Relaxed structures: P-6m2 MoP(10-10) on Pmc21 AlGaN2(010) [wurtzite (10-10)]

5 cells of MoP(10-10) on 3 of AlGaN2(010), with [1-210] along [100]; the film is strained by −2.7% and −4.0% in the plane and +2.6% along its normal. The learned potential PET-MAD placed the film on the substrate, for up to three pairs of terminations. DFT then relaxed up to 6 Å on each side of the interface, with the rest of the substrate held and the rest of the film rigid, and the same atoms of each slab alone.

The interface (24 Al, 24 Ga, 25 Mo, 48 N and 25 P atoms), relaxed in r2SCAN+rVV10:
146
Lattice="3.1415 0 0 0 15.2632 0 0 0 48" pbc="T T F"
N 0 1.965 6.93
N 0 7.053 6.93
N 0 12.14 6.93
Ga 3.141 0.17 7.144
Ga 3.141 5.258 7.144
Ga 3.141 10.345 7.144
Al 1.572 2.531 7.693
Al 1.572 7.619 7.693
Al 1.572 12.707 7.693
N 1.571 4.422 7.799
N 1.571 9.51 7.799
N 1.571 14.598 7.799
N 1.57 1.895 9.535
N 1.57 6.983 9.535
N 1.57 12.07 9.535
Al 1.571 0.012 9.619
Al 1.571 5.1 9.619
Al 1.571 10.187 9.619
N 3.141 4.499 10.444
N 3.141 9.587 10.444
N 3.141 14.674 10.444
Ga 3.141 2.53 10.462
Ga 3.141 7.618 10.462
Ga 3.141 12.706 10.462
Ga 0 0.002 12.302
N 0 1.963 12.331
Ga 0 5.09 12.302
N 0 7.051 12.331
Ga 0 10.178 12.302
N 0 12.139 12.331
Al 1.571 2.544 13.203
N 1.571 4.433 13.24
Al 1.571 7.632 13.203
N 1.571 9.52 13.24
Al 1.571 12.72 13.203
N 1.571 14.608 13.24
Al 1.571 0 15.005
N 1.571 1.889 14.968
Al 1.571 5.088 15.005
N 1.571 6.976 14.968
Al 1.571 10.176 15.005
N 1.571 12.064 14.968
Ga 0 2.546 15.907
N 0 4.507 15.878
Ga 0 7.634 15.907
N 0 9.595 15.878
Ga 0 12.722 15.907
N 0 14.683 15.878
Ga 0 0.002 17.737
Ga 0 5.09 17.737
Ga 0 10.178 17.737
N 0 1.963 17.766
N 0 7.051 17.766
N 0 12.139 17.766
Al 1.571 2.544 18.638
Al 1.571 7.632 18.638
Al 1.571 12.72 18.638
N 1.571 4.433 18.675
N 1.571 9.52 18.675
N 1.571 14.608 18.675
Al 1.571 0 20.441
N 1.571 1.889 20.403
Al 1.571 5.088 20.441
N 1.571 6.976 20.403
Al 1.571 10.176 20.441
N 1.571 12.064 20.403
Ga 0 2.546 21.342
N 0 4.507 21.313
Ga 0 7.634 21.342
N 0 9.595 21.313
Ga 0 12.722 21.342
N 0 14.683 21.313
Ga 0 0.017 23.184
N 3.141 1.975 23.183
Ga 3.141 5.071 23.205
N 0 7.03 23.185
Ga 0.001 10.181 23.155
N 0.002 12.136 23.174
Al 1.571 7.61 24.046
Al 1.573 12.742 24.026
Al 1.57 2.536 24.068
N 1.571 9.5 24.078
N 1.571 14.617 24.125
N 1.57 4.437 24.193
N 1.578 12.059 25.739
N 1.569 1.81 25.778
N 1.57 7.007 25.819
Al 1.573 10.221 25.802
Al 1.569 5.108 26
Al 1.57 15.182 25.952
Ga 3.14 2.43 26.732
Ga 3.141 7.734 26.725
N 0.001 9.778 26.723
Ga 0.009 12.507 26.775
N 3.14 14.504 26.793
N 3.14 4.461 26.896
P 3.138 10.428 28.47
P 3.136 14.179 28.564
P 3.138 4.644 28.737
P 3.137 1.692 28.861
P 3.138 7.634 28.94
Mo 1.562 12.3 29.419
Mo 1.566 0.133 29.901
Mo 1.567 9.25 29.901
Mo 1.567 3.19 29.987
Mo 1.567 6.128 29.966
P 1.566 10.836 31.623
P 1.566 13.764 31.613
P 1.566 1.599 31.815
P 1.567 4.668 31.823
P 1.567 7.738 31.794
Mo 3.137 0.052 32.732
Mo 3.137 9.283 32.734
Mo 3.136 12.303 32.675
Mo 3.137 3.135 32.785
Mo 3.137 6.204 32.774
P 3.137 1.616 34.631
P 3.137 4.669 34.631
P 3.137 7.722 34.631
P 3.137 10.774 34.631
P 3.137 13.827 34.631
Mo 1.566 0.092 35.612
Mo 1.566 3.144 35.612
Mo 1.566 6.197 35.612
Mo 1.566 9.249 35.612
Mo 1.566 12.302 35.612
P 1.566 1.619 37.493
P 1.566 4.671 37.493
P 1.566 7.724 37.493
P 1.566 10.777 37.493
P 1.566 13.829 37.493
Mo 3.137 0.094 38.474
Mo 3.137 3.147 38.474
Mo 3.137 6.199 38.474
Mo 3.137 9.252 38.474
Mo 3.137 12.305 38.474
P 3.135 1.62 40.383
P 3.135 4.672 40.383
P 3.135 7.725 40.383
P 3.135 10.778 40.383
P 3.135 13.83 40.383
Mo 1.563 0.095 41.182
Mo 1.563 3.147 41.182
Mo 1.563 6.2 41.182
Mo 1.563 9.253 41.182
Mo 1.563 12.305 41.182

The strained slab of P-6m2 MoP(10-10) alone (25 Mo and 25 P atoms), relaxed in r2SCAN+rVV10:
50
Lattice="3.1415 0 0 0 15.2632 0 0 0 25.6" pbc="T T F"
P 0.001 1.624 6.53
P 0.001 4.676 6.53
P 0.001 7.729 6.53
P 0.001 10.781 6.53
P 0.001 13.834 6.53
Mo 1.572 0.097 7.651
Mo 1.572 3.15 7.651
Mo 1.572 6.202 7.651
Mo 1.572 9.255 7.651
Mo 1.572 12.308 7.651
P 1.571 1.624 9.498
P 1.571 4.676 9.498
P 1.571 7.729 9.498
P 1.571 10.781 9.498
P 1.571 13.834 9.498
Mo 0.001 0.097 10.502
Mo 0.001 3.15 10.502
Mo 0.001 6.203 10.502
Mo 0.001 9.255 10.502
Mo 0.001 12.308 10.502
P 0.001 1.623 12.387
P 0.001 4.676 12.387
P 0.001 7.729 12.387
P 0.001 10.781 12.387
P 0.001 13.834 12.387
Mo 1.571 0.099 13.368
Mo 1.571 3.151 13.368
Mo 1.571 6.204 13.368
Mo 1.571 9.257 13.368
Mo 1.571 12.309 13.368
P 1.571 1.626 15.249
P 1.571 4.678 15.249
P 1.571 7.731 15.249
P 1.571 10.784 15.249
P 1.571 13.836 15.249
Mo 0.001 0.101 16.23
Mo 0.001 3.154 16.23
Mo 0.001 6.206 16.23
Mo 0.001 9.259 16.23
Mo 0.001 12.312 16.23
P 3.14 1.627 18.139
P 3.14 4.679 18.139
P 3.14 7.732 18.139
P 3.14 10.785 18.139
P 3.14 13.837 18.139
Mo 1.568 0.102 18.938
Mo 1.568 3.155 18.938
Mo 1.568 6.207 18.938
Mo 1.568 9.26 18.938
Mo 1.568 12.312 18.938
